Relaxed surfaces of MgZr6O12 (R-3)

Miller indices refer to the conventional cell with roughly a = 9.6 Å, c = 8.7 Å. A slab's termination, or an adsorbate's site, needn't be the most stable one. Unless it was free, the lattice is the bulk crystal's, which may come from another functional.

A (10-11) slab (4 Mg, 48 O and 24 Zr atoms, net moment 0.5 μB), relaxed in r2SCAN with the first 26 atoms held:
76
Lattice="6.1705 0 0 2.1137 12.1586 0 0 0 26.8961" pbc="T T F"
O 5.917 1.304 11.535
O 6.973 7.383 11.535
Zr 1.784 1.71 11.688
Zr 2.841 7.789 11.688
O 2.26 3.632 12.386
O 3.317 9.712 12.386
Zr 4.08 4.816 12.64
Zr 5.137 10.895 12.64
O 3.142 0.784 13.006
O 4.198 6.863 13.006
O 6.355 5.302 13.077
O 7.412 11.381 13.077
Mg 5.114 1.256 13.448
Mg 6.17 7.336 13.448
O 4.929 3.29 13.819
O 5.986 9.369 13.819
O 0.915 1.729 13.89
O 1.972 7.808 13.89
Zr 1.034 3.776 14.256
Zr 2.091 9.855 14.256
O 2.854 4.96 14.51
O 3.911 11.039 14.51
Zr 2.273 0.803 15.208
Zr 3.33 6.882 15.208
O 4.311 1.209 15.361
O 5.367 7.288 15.361
Mg 0.362 0.035 7.712
O 3.701 6.766 7.765
O 2.306 0.423 7.954
O 6.323 2.012 8.029
O 7.385 8.275 8.014
Zr 3.144 8.574 8.381
Zr 2.136 2.373 8.592
O 3.872 3.668 8.598
O 4.949 9.734 8.6
Zr 4.266 5.598 9.233
O 7.398 11.948 9.266
O 6.228 6.052 9.422
Zr 5.376 11.548 9.435
Zr 6.299 8.326 9.648
Zr 5.268 2.372 9.746
O 1.119 3.31 10.095
O 4.273 7.695 10.125
O 2.173 9.197 10.143
O 3.379 1.606 10.2
O 2.866 5.719 10.873
O 5.064 4.168 10.954
O 6.102 10.068 10.954
O 3.922 11.76 10.959
Zr 7.046 5.138 11.118
Zr 8.061 11.133 11.127
Zr 4.238 3.454 15.778
Zr 5.337 9.618 15.769
O 6.22 4.424 15.942
O 3.306 8.99 15.937
O 7.296 10.682 15.942
O 2.248 2.873 16.023
O 1.735 6.986 16.696
O 0.841 0.897 16.771
O 3.994 5.282 16.802
O 5.054 11.553 16.753
Zr 6.017 6.22 17.15
Zr 4.985 0.266 17.248
O 5.056 2.54 17.474
Zr 1.852 9.203 17.461
O 5.999 8.803 17.63
Zr 0.847 2.994 17.663
O 1.242 4.924 18.298
Zr 2.977 6.219 18.304
O 2.278 11.017 18.296
Zr 1.97 0.018 18.515
O 3.899 0.317 18.882
O 4.961 6.58 18.867
O 2.808 8.169 18.942
O 1.413 1.826 19.131
Mg 4.751 8.557 19.184

A (11-23) slab (5 Mg, 60 O and 30 Zr atoms, net moment 3.8 μB), relaxed in r2SCAN with the first 34 atoms held:
95
Lattice="6.1705 0 0 1.0568 14.6745 0 0 0 27.2755" pbc="T T F"
O 4.108 5.494 11.489
Zr 2.066 4.581 11.625
Zr 3.934 7.659 11.739
O 1.892 6.746 11.875
O 6.262 4.097 12.147
Zr 0.159 1.86 12.242
O 2.197 2.293 12.218
O 2.815 12.688 12.428
O 6.91 14.494 12.383
Zr 5.091 13.309 12.631
O 1.028 10.068 12.701
Mg 3 10.679 12.914
O 4.972 11.289 13.127
Zr 0.909 8.048 13.197
O 5.26 6.863 13.444
O 3.185 8.669 13.399
O 2.746 4.389 13.61
Zr 4.784 4.822 13.585
O 4.852 2.585 13.68
O 4.108 14.611 13.953
Zr 2.066 13.698 14.089
Zr 2.877 2.101 14.203
O 0.835 1.188 14.339
O 6.262 13.214 14.611
Zr 6.33 10.977 14.707
O 2.197 11.41 14.682
O 5.854 8.937 14.847
O 1.759 7.13 14.892
Zr 4.034 7.752 15.095
O 6.141 4.51 15.165
Mg 1.943 5.121 15.378
O 3.915 5.732 15.591
Zr 6.023 2.49 15.661
O 2.128 3.112 15.863
O 3.71 9.514 7.621
O 5.483 11.951 7.712
O 1.929 6.646 7.883
Zr 5.666 9.981 7.927
Mg 3.845 7.298 8.121
O 5.716 7.9 8.343
Zr 2.06 4.702 8.353
O 4.089 5.271 8.407
O 0.285 3.256 8.51
O 3.829 0.634 8.624
Zr 5.714 1.424 8.926
O 7.1 13.996 8.974
Zr 5.171 13.314 9.119
O 0.995 9.867 9.447
Zr 3.049 10.244 9.351
O 3.154 12.281 9.489
Zr 1.032 7.428 9.597
O 3.048 8.023 9.842
Zr 5.021 4.258 9.859
O 0.662 5.425 9.893
O 2.776 3.577 9.97
O 1.031 1.037 10.363
Mg 2.982 1.56 10.411
O 4.922 2.202 10.697
Zr 2.112 13.646 10.677
O 6.19 12.394 10.847
O 4.207 14.246 10.938
O 5.898 8.203 11.229
O 3.791 9.985 11.232
Zr 5.799 10.391 11.181
O 4.211 1.341 15.919
Zr 4.784 13.992 15.965
O 2.77 13.502 16.1
O 4.891 11.839 16.245
O 3.099 9.255 16.261
Zr 1.13 8.161 16.603
O 0.839 10.333 16.733
Zr 2.898 11.241 16.796
O 5.273 7.601 16.989
O 1.047 5.898 17.104
O 4.848 3.365 17.306
Zr 5.183 5.462 17.308
O 0.739 1.644 17.367
O 6.222 13.738 17.541
Zr 2.948 2.224 17.645
Mg 2.043 14.185 17.928
O 2.9 0.175 18
Zr 5.996 11.622 18.13
Zr 3.702 8.308 18.174
O 4.35 10.34 18.301
O 1.894 12.093 18.302
O 1.757 8.064 18.563
O 3.816 6.208 18.706
Zr 1.904 5.459 18.874
Zr 6.082 2.642 18.958
O 2 3.378 19.034
O 6.05 4.725 19.121
Zr 5.583 14.502 19.345
O 4.217 1.949 19.368
O 0.187 0.54 19.607
O 5.471 12.611 19.816

A (13-41) slab (5 Mg, 60 O and 30 Zr atoms, net moment 0.5 μB), relaxed in r2SCAN with the first 36 atoms held:
95
Lattice="7.944 0 0 -0.6884 12.799 0 0 0 26.6646" pbc="T T F"
O 5.931 9.758 11.235
O 2.297 1.829 11.263
O 3.898 5.973 11.472
Zr 0.935 12.684 11.591
Zr 5.453 4.288 11.683
O 4.88 2 11.889
O 6.466 6.181 12.093
O 2.122 11.029 12.129
Mg 1.642 9.013 12.235
O 1.161 6.996 12.341
O 4.762 11.845 12.377
O 7.036 3.226 12.581
Zr 6.463 0.939 12.787
Zr 2.349 5.342 12.879
O -0.614 12.053 12.999
O 1.675 3.398 13.207
O 5.297 8.267 13.235
Zr 3.389 2.18 13.333
Zr 6.196 10.317 13.331
O 4.289 4.23 13.43
O -0.033 9.099 13.457
O 2.256 0.444 13.666
Zr 7.237 7.155 13.786
Zr 3.123 11.558 13.878
O 2.55 9.271 14.083
O 4.824 0.652 14.287
O 0.48 5.501 14.323
Mg 0 3.484 14.43
O 7.464 1.468 14.536
O 3.12 6.316 14.572
O 4.706 10.497 14.776
Zr 4.133 8.209 14.981
Zr 0.019 12.612 15.073
O 5.688 6.525 15.193
O 3.655 2.739 15.429
O 7.289 10.669 15.402
O 0.892 0.126 7.665
O 6.124 9.035 7.751
O 5.022 5.284 8.023
Mg 5.623 7.196 8.049
O 0.862 9.843 8.089
Zr 1.562 11.706 8.451
O 3.239 10.4 8.748
O 5.579 1.509 8.761
Zr 6.087 3.549 8.846
Zr 7.36 0.528 8.998
O 0.046 2.56 9.03
O 1.624 6.635 8.952
O 4.05 7.475 9.175
Zr 2.303 8.63 9.16
Zr 7.011 9.714 9.266
O 5.65 11.538 9.345
Zr 3.446 5.467 9.415
O 6.6 7.526 9.766
O 4.175 3.63 9.853
O 0.213 11.638 9.937
O 2.694 12.582 10.006
Mg 4.014 1.67 10.123
O 7.196 4.766 10.105
O 0.758 8.73 10.439
Zr 0.285 6.49 10.532
Zr 4.113 10.955 10.554
O 1.689 4.813 10.877
Zr 0.469 3.1 10.994
O 3.36 9.011 11.033
O 7.69 0.957 11.074
Zr 5.088 7.681 11.176
Zr 4.619 4.706 15.638
O 1.905 11.568 15.599
O 6.347 3.537 15.677
Zr 1.184 9.46 15.652
O 0.051 7.701 15.811
Zr 1.536 5.95 16.11
Zr 5.461 1.649 16.232
O 0.95 3.767 16.203
Mg 5.588 10.843 16.548
O 2.539 7.748 16.566
O 1.525 0.922 16.685
O 6.287 12.743 16.741
O 5.198 8.692 16.814
O 3.068 4.898 16.985
Zr 2.659 2.817 17.223
Zr 6.555 7.011 17.197
O 3.966 1.045 17.496
O 5.719 5.272 17.549
Zr 7.363 3.949 17.559
Zr 2.206 12.09 17.646
O 1.534 9.992 17.658
O 0.282 5.893 17.784
Zr 3.383 9.121 17.828
O 4.002 11.059 17.84
O 6.489 2.185 18.075
Zr 0.173 0.889 18.216
O 1.023 2.741 18.576
O 0.814 12.456 19.03

A (13-41) slab (5 Mg, 60 O and 30 Zr atoms, net moment 5.1 μB), relaxed in r2SCAN with the first 37 atoms held:
95
Lattice="7.944 0 0 -0.6884 12.799 0 0 0 25.8804" pbc="T T F"
O 4.88 2 10.899
O 6.466 6.181 11.103
O 2.122 11.029 11.139
Mg 1.642 9.013 11.245
O 1.161 6.996 11.351
O 4.762 11.845 11.387
O 7.036 3.226 11.591
Zr 6.463 0.939 11.797
Zr 2.349 5.342 11.889
O -0.614 12.053 12.009
O 1.675 3.398 12.217
O 5.297 8.267 12.245
Zr 3.389 2.18 12.343
Zr 6.196 10.317 12.341
O 4.289 4.23 12.44
O -0.033 9.099 12.467
O 2.256 0.444 12.676
Zr 7.237 7.155 12.796
Zr 3.123 11.558 12.888
O 2.55 9.271 13.093
O 4.824 0.652 13.297
O 0.48 5.501 13.333
Mg 0 3.484 13.44
O 7.464 1.468 13.546
O 3.12 6.316 13.582
O 4.706 10.497 13.786
Zr 4.133 8.209 13.991
Zr 0.019 12.612 14.083
O 5.688 6.525 14.203
O 3.655 2.739 14.439
O 7.289 10.669 14.412
Zr 4.555 4.789 14.536
Zr 1.059 9.451 14.538
O 1.959 11.5 14.634
O 6.269 3.571 14.662
O -0.074 7.715 14.87
Zr 5.595 1.627 14.99
O 5.505 1.512 7.734
Zr 6.257 3.385 7.801
O 3.079 10.274 7.765
O 1.452 6.622 7.899
O 0.107 2.449 8.024
O 4.051 7.169 8.208
Zr 2.505 8.52 8.2
Zr 7.123 0.406 8.305
O 5.562 11.369 8.252
Zr 3.074 5.453 8.478
O 4.43 3.822 8.831
O 6.569 7.743 8.849
Zr 7.14 9.982 8.789
O 0.135 11.789 8.867
Mg 4.009 1.741 9.102
O 7.083 4.786 9.08
O 0.84 8.85 9.35
O 2.827 12.667 9.307
Zr 0.139 6.578 9.509
Zr 3.913 11.029 9.484
O 1.626 4.805 9.852
Zr 0.484 3.052 10.023
O 3.348 8.918 10.05
O 7.827 1.019 10.223
O 2.297 1.913 10.213
Zr 5.064 7.664 10.195
O 5.782 9.745 10.283
O 3.894 5.913 10.491
Zr 1.068 12.686 10.463
Zr 5.487 4.251 10.659
Zr 1.407 6.023 15.125
O 0.941 3.766 15.243
O 2.481 7.862 15.464
O 6.182 12.76 15.457
O 5.24 8.768 15.716
Mg 5.637 10.832 15.723
O 1.425 0.76 15.793
O 3.061 5.03 15.908
O 4.013 1.004 16.298
Zr 2.566 2.726 16.434
Zr 6.349 7.169 16.546
Zr 7.394 3.849 16.592
O 5.681 5.107 16.625
Zr 2.367 12.09 16.605
O 0.181 5.841 16.738
O 1.5 9.897 16.722
O 3.946 10.877 16.828
O 6.415 2.047 16.856
Zr 3.441 8.896 16.967
Zr 7.884 0.58 17.211
O 0.794 2.576 17.603
Mg 4.021 5.267 17.641
O 4.441 7.203 17.63
O 6.469 11.501 17.722
O 7.14 8.432 17.835
O 3.492 3.439 17.9
O 0.972 12.241 18.035
Zr -0.004 10.231 18.087

A (01-12) slab (3 Mg, 36 O and 18 Zr atoms, net moment 1.4 μB), relaxed in r2SCAN with the first 22 atoms held:
57
Lattice="6.1705 0 0 0 9.4441 0 0 0 26.5022" pbc="T T F"
O 1.148 2.891 11.329
Zr 1.966 6.978 11.311
O 4.241 7.631 11.345
O 3.254 1.168 11.868
O 0.146 5.899 11.859
Zr 1.216 0.756 12.004
Zr 5.84 3.966 12.528
O 3.803 3.554 12.664
O 0.74 8.267 12.673
O 5.909 1.831 13.203
O 2.815 6.535 13.187
Zr 5.091 7.188 13.221
Zr 3.934 1.5 13.834
O 1.028 4.077 14.134
O 1.892 0.654 14.203
Mg 3 4.722 14.18
O 4.972 5.367 14.226
O 4.108 8.79 14.158
Zr 2.066 7.944 14.527
Zr 0.909 2.256 15.14
O 3.185 2.909 15.173
O 0.091 7.613 15.158
O 1.659 7.298 7.342
O 0.584 1.08 8.021
O 4.163 5.574 8.173
Zr 2.218 5.597 8.28
Zr 0.755 8.62 8.552
O 1.612 3.712 8.837
O 5.035 8.14 8.926
O 4.056 1.981 9.362
Zr 6.141 2.393 9.379
O 0.836 6.541 9.57
Zr 4.982 6.26 9.884
Mg 4.095 0.015 10.256
O 2.059 8.794 10.273
O 5.15 4.056 10.435
O 2.964 5.424 10.422
O 5.994 0.728 10.572
Zr 3.136 3.261 10.565
O 2.215 5.966 15.531
O 5.237 1.201 15.663
Zr 0.19 5.491 15.879
O 2.855 8.209 16.429
Zr 4.885 8.782 16.523
O 5.653 3.624 16.554
O 1.659 1.847 17.083
Zr 3.928 2.466 17.144
O 4.906 6.531 17.25
Zr 2.838 6.041 17.476
Mg 2.019 9.346 17.84
O 3.894 0.615 17.889
O 0.154 8.732 17.898
Zr 0.902 3.613 18.174
O 3.029 4.034 18.153
Zr 0.231 6.789 18.777
O 2.196 7.222 18.95
O 0.171 4.917 19.454

A (3-1-21) slab (4 Mg, 48 O and 24 Zr atoms, net moment 3.3 μB), relaxed in r2SCAN with the first 32 atoms held:
76
Lattice="6.1705 0 0 -2.9999 12.4192 0 0 0 28.3295" pbc="T T F"
Zr 2.091 5.416 11.713
O 4.006 0.277 11.867
O -0.915 8.725 12.095
Zr -0.123 0.941 12.509
O 3.911 6.333 12.503
O 1.852 1.65 12.575
Mg 1.057 8.928 12.709
O 3.262 3.786 12.843
Zr -0.934 4.495 12.909
O -1.797 11.522 12.915
O 3.029 9.13 13.323
O 1.108 5.159 13.551
Zr 3.023 0.02 13.705
O -0.254 2.803 13.964
Zr -1.784 7.686 14.037
O 0.872 10.535 14.008
O 5.298 0.237 14.321
Zr 1.784 3.086 14.293
O 0.254 7.969 14.366
Zr 3.147 10.753 14.625
O -1.108 5.614 14.779
O 3.142 1.642 15.006
Zr 0.934 6.277 15.421
O -1.203 11.67 15.415
O 2.909 6.986 15.487
Mg 5.114 1.845 15.621
O 2.26 4.439 15.827
O -1.852 9.123 15.754
Zr 0.123 9.832 15.821
O 0.915 2.048 16.235
O 2.164 10.495 16.462
Zr 4.08 5.357 16.616
O -1.308 11.213 7.485
O 5.296 0.017 8.351
Zr -0.709 9.641 8.453
O 1.251 9.867 8.6
Zr 1.012 0.169 8.84
O 0.032 7.608 9.078
O 2.938 0.976 9.584
O 3.926 8.855 9.664
Mg 0.25 3.361 9.837
Zr 1.916 8.163 9.793
Zr 1.285 11.725 9.855
O 3.149 6.456 10.049
O -0.715 10.88 10.066
O 2.097 3.792 10.482
Zr -1.108 7.059 10.729
O -2.899 12.188 10.681
O -0.19 5.174 11.045
Zr 3.227 2.235 11.119
O 1.886 9.884 11.067
O 5.248 2.654 11.405
Zr -2.255 10.177 11.447
O 1.191 7.329 11.509
O 4.979 3.444 16.821
Zr 2.255 0.596 16.883
O 0.923 8.119 16.924
Zr 2.943 8.537 17.211
O 4.285 0.888 17.263
O 0.19 5.599 17.285
Zr 1.108 3.714 17.6
O -0.101 11.004 17.649
O 4.073 6.98 17.847
O 3.021 4.317 18.28
O -2.285 12.312 18.264
Zr 4.254 2.609 18.537
Mg -0.25 7.412 18.492
Zr 1.885 11.467 18.475
O 2.245 1.917 18.665
O 3.232 9.796 18.745
O -0.032 3.165 19.252
Zr -1.012 10.604 19.489
O 4.919 0.906 19.73
Zr 0.709 1.132 19.876
O 0.874 10.756 19.979
O -1.692 11.979 20.844
